Relaxed structures from a DFT study of AlMe2Cl adsorbed on β-Si3N4(0001) with 6.0 OH and 6.0 NH per nm²

They can include metastable forms and reference structures, such as a clean host or a free molecule. Learned potentials proposed many of the starting structures, and made any amorphous part.

A slab (AlC2ClH42N60O9Si45), relaxed in r2SCAN+rVV10 with the first 60 atoms held:
160
Lattice="13.1581 0 0 -6.5791 11.3953 0 0 0 29" pbc="T T F"
H 10.907 0.976 5
H 6.859 1.361 5
H 1.971 1.461 5
H 4.328 4.775 5
H 0.28 5.159 5
H 8.55 5.26 5
H -2.251 8.573 5
H 6.859 8.957 5
H 1.971 9.058 5
H 4.546 1.866 5.36
H -0.657 2.727 5.36
H 9.268 3.005 5.359
H -2.033 5.664 5.36
H 5.922 6.525 5.36
H 2.689 6.803 5.359
H 4.546 9.463 5.36
H -0.657 10.323 5.36
H -3.89 10.602 5.359
N 8.772 0 6.197
Si 10.487 0.212 6.197
Si 7.731 1.379 6.197
Si 1.52 2.207 6.197
N -0.203 2.392 6.197
N 4.609 2.426 6.197
N 8.752 2.779 6.197
N 2.193 3.798 6.197
Si 3.908 4.011 6.197
Si 1.152 5.177 6.197
Si 8.099 6.006 6.197
N -1.97 6.225 6.197
N 6.376 6.191 6.197
N 2.173 6.577 6.197
N -4.386 7.597 6.197
Si -2.672 7.809 6.197
Si 7.731 8.975 6.197
Si 1.52 9.804 6.197
N -0.203 9.989 6.197
N 4.609 10.023 6.197
N -4.406 10.375 6.197
N 4.386 0 7.649
N 10.985 1.02 7.649
N 1.97 1.372 7.649
N 6.782 1.406 7.649
Si 5.059 1.591 7.649
Si -1.152 2.42 7.649
Si 9.251 3.586 7.649
N -2.193 3.799 7.649
N 4.406 4.818 7.649
N 0.203 5.205 7.649
N 8.549 5.171 7.649
Si -1.52 5.389 7.649
Si 5.427 6.218 7.649
Si 2.672 7.384 7.649
N 4.386 7.597 7.649
N -2.173 8.617 7.649
N 1.97 8.969 7.649
N 6.782 9.003 7.649
Si 5.059 9.188 7.649
Si -1.152 10.017 7.649
Si -3.908 11.183 7.649
N 8.771 0.007 9.124
Si 10.494 0.201 9.098
Si 7.741 1.396 9.092
Si 1.506 2.209 9.097
N -0.22 2.392 9.1
N 4.607 2.406 9.099
N 8.765 2.795 9.101
N 2.197 3.797 9.114
Si 3.914 4 9.102
Si 1.16 5.185 9.097
Si 8.081 6.008 9.098
N -1.961 6.208 9.103
N 6.356 6.194 9.102
N 2.183 6.59 9.101
N 8.77 7.596 9.113
Si -2.668 7.794 9.1
Si 7.738 8.985 9.097
Si 1.512 9.808 9.101
N -0.217 9.99 9.101
N 4.614 10.01 9.097
N -4.394 10.385 9.097
N 10.991 1.001 10.549
N 1.95 1.372 10.546
N 6.79 1.442 10.544
Si 5.062 1.574 10.55
N 0.221 5.183 10.541
N 8.522 5.177 10.548
N 6.797 9.026 10.546
Si -1.163 2.41 10.564
Si 9.25 3.614 10.561
N 4.428 4.782 10.557
Si -1.49 5.389 10.568
Si 5.413 6.204 10.57
Si 2.663 7.4 10.568
N -2.173 8.593 10.551
N 1.981 8.995 10.553
Si 5.076 9.183 10.56
Si -1.16 9.989 10.564
Si -3.917 11.192 10.561
N -2.191 3.803 10.666
N 4.387 7.598 10.656
N -2.194 11.384 10.659
N 2.143 6.521 11.925
N -0.146 9.998 11.942
Si 10.473 0.229 12.017
Si 7.746 1.371 11.977
Si 1.534 2.208 12.014
N -0.168 2.41 11.972
N 4.582 2.421 11.995
N 8.763 2.74 11.965
Si 3.896 4.032 12.035
Si 1.162 5.146 12.009
Si 8.118 6.018 12.016
N 6.415 6.215 11.972
N -1.989 6.254 11.976
Si -2.683 7.821 12.023
Si 7.73 8.95 12.011
Si 1.544 9.809 12.015
N 4.563 10.047 11.962
N -4.405 10.328 11.968
N 2.204 3.779 12.134
N -4.384 7.596 12.123
N 8.764 0.019 12.165
H 4.012 1.814 12.594
H 9.524 2.656 12.638
H -0.465 3.127 12.634
H 6.101 6.915 12.644
H 4.116 9.423 12.633
H -3.64 10.241 12.637
H -2.432 5.633 12.652
H -0.544 10.484 12.74
H 2.534 6.849 12.8
H 5.831 2.005 12.904
O 6.657 1.481 13.241
H 1.871 0.427 13.25
O 10.938 1.087 13.322
O 2.069 1.376 13.311
H 11.855 1.397 13.251
H 8.443 4.26 13.305
O 0.197 5.084 13.324
H 5.29 5.179 13.269
O 8.652 5.205 13.327
H -0.495 5.761 13.303
O 2.122 8.946 13.283
O 6.753 8.907 13.318
H 6.038 9.56 13.266
O 4.385 4.843 13.351
O -2.318 8.693 13.352
H -1.403 8.845 13.612
H 1.819 9.299 14.136
Al 6.695 1.232 15.134
H 4.118 1.397 15.188
H 9.264 1.525 15.163
Cl 0.102 10.404 15.233
H 4.834 2.988 15.41
H 8.454 3.049 15.54
C 4.954 1.927 15.657
C 8.412 1.964 15.69
H 4.803 1.839 16.736
H 8.59 1.8 16.757

A slab (H36N60O9Si45), relaxed in r2SCAN+rVV10 with the first 60 atoms held:
150
Lattice="13.1581 0 0 -6.5791 11.3953 0 0 0 25" pbc="T T F"
H 10.907 0.976 5
H 6.859 1.361 5
H 1.971 1.461 5
H 4.328 4.775 5
H 0.28 5.159 5
H 8.55 5.26 5
H -2.251 8.573 5
H 6.859 8.957 5
H 1.971 9.058 5
H 4.546 1.866 5.36
H -0.657 2.727 5.36
H 9.268 3.005 5.359
H -2.033 5.664 5.36
H 5.922 6.525 5.36
H 2.689 6.803 5.359
H 4.546 9.463 5.36
H -0.657 10.323 5.36
H -3.89 10.602 5.359
N 8.772 0 6.197
Si 10.487 0.212 6.197
Si 7.731 1.379 6.197
Si 1.52 2.207 6.197
N -0.203 2.392 6.197
N 4.609 2.426 6.197
N 8.752 2.779 6.197
N 2.193 3.798 6.197
Si 3.908 4.011 6.197
Si 1.152 5.177 6.197
Si 8.099 6.006 6.197
N -1.97 6.225 6.197
N 6.376 6.191 6.197
N 2.173 6.577 6.197
N -4.386 7.597 6.197
Si -2.672 7.809 6.197
Si 7.731 8.975 6.197
Si 1.52 9.804 6.197
N -0.203 9.989 6.197
N 4.609 10.023 6.197
N -4.406 10.375 6.197
N 4.386 0 7.649
N 10.985 1.02 7.649
N 1.97 1.372 7.649
N 6.782 1.406 7.649
Si 5.059 1.591 7.649
Si -1.152 2.42 7.649
Si 9.251 3.586 7.649
N -2.193 3.799 7.649
N 4.406 4.818 7.649
N 0.203 5.205 7.649
N 8.549 5.171 7.649
Si -1.52 5.389 7.649
Si 5.427 6.218 7.649
Si 2.672 7.384 7.649
N 4.386 7.597 7.649
N -2.173 8.617 7.649
N 1.97 8.969 7.649
N 6.782 9.003 7.649
Si 5.059 9.188 7.649
Si -1.152 10.017 7.649
Si -3.908 11.183 7.649
N 8.772 0 9.12
Si 10.494 0.195 9.098
Si 7.741 1.392 9.098
Si 1.503 2.207 9.098
N -0.222 2.395 9.101
N 4.614 2.412 9.101
N 8.766 2.792 9.099
N 2.19 3.796 9.121
Si 3.909 3.999 9.1
Si 1.159 5.188 9.096
Si 8.089 6.009 9.098
N -1.963 6.209 9.099
N 6.36 6.189 9.101
N 2.184 6.588 9.097
N -4.385 7.6 9.116
Si -2.666 7.796 9.098
Si 7.738 8.988 9.101
Si 1.504 9.807 9.097
N -0.221 9.997 9.099
N 4.613 10.002 9.102
N -4.393 10.388 9.099
N 1.941 1.372 10.549
N 6.799 1.429 10.549
N 0.217 5.222 10.547
N 8.556 5.187 10.54
N -2.159 8.592 10.549
N 1.941 8.972 10.548
N 10.994 0.991 10.55
Si 5.079 1.588 10.563
Si -1.168 2.401 10.563
Si 9.246 3.608 10.562
N 4.396 4.802 10.557
Si -1.505 5.385 10.563
Si 5.423 6.201 10.569
Si 2.665 7.404 10.557
N 6.799 9.022 10.552
Si 5.08 9.177 10.568
Si -1.164 10.004 10.563
Si -3.916 11.194 10.565
N 4.385 0.002 10.664
N -2.19 3.796 10.664
N 4.383 7.591 10.66
N 6.437 6.174 11.931
Si 10.469 0.219 12.017
Si 7.733 1.362 12.015
Si 1.529 2.207 12.013
N -0.172 2.411 11.972
N 4.564 2.445 11.974
N 8.756 2.735 11.963
Si 3.884 4.019 12.005
Si 1.146 5.154 12.009
Si 8.122 6.013 12.013
N -2.001 6.244 11.974
N 2.171 6.53 11.962
Si -2.684 7.82 12.017
Si 7.723 8.941 12.027
Si 1.537 9.815 12.015
N -0.167 10.02 11.968
N 4.566 10.04 11.968
N -4.403 10.322 11.967
N 8.77 0 12.147
N 2.184 3.789 12.148
N -4.377 7.594 12.143
H 4.084 1.816 12.618
H 9.517 2.66 12.638
H -0.478 3.124 12.634
H -2.477 5.625 12.631
H 2.949 6.455 12.614
H 4.127 9.417 12.646
H -3.632 10.228 12.629
H -0.471 10.734 12.629
H 5.976 6.428 12.797
H 1.881 0.43 13.245
H 6.022 1.97 13.223
H -0.555 5.753 13.246
H 1.851 8.03 13.232
H -1.307 9.003 13.241
O 10.924 1.085 13.324
O 6.746 1.329 13.315
O 2.061 1.383 13.319
H 11.842 1.392 13.254
H 8.417 4.256 13.286
O 4.361 4.922 13.301
O 0.178 5.12 13.323
O 8.655 5.195 13.323
O -2.222 8.69 13.319
O 6.771 8.945 13.347
O 2.051 8.976 13.318
H 6.049 9.586 13.276
H 3.926 4.684 14.125
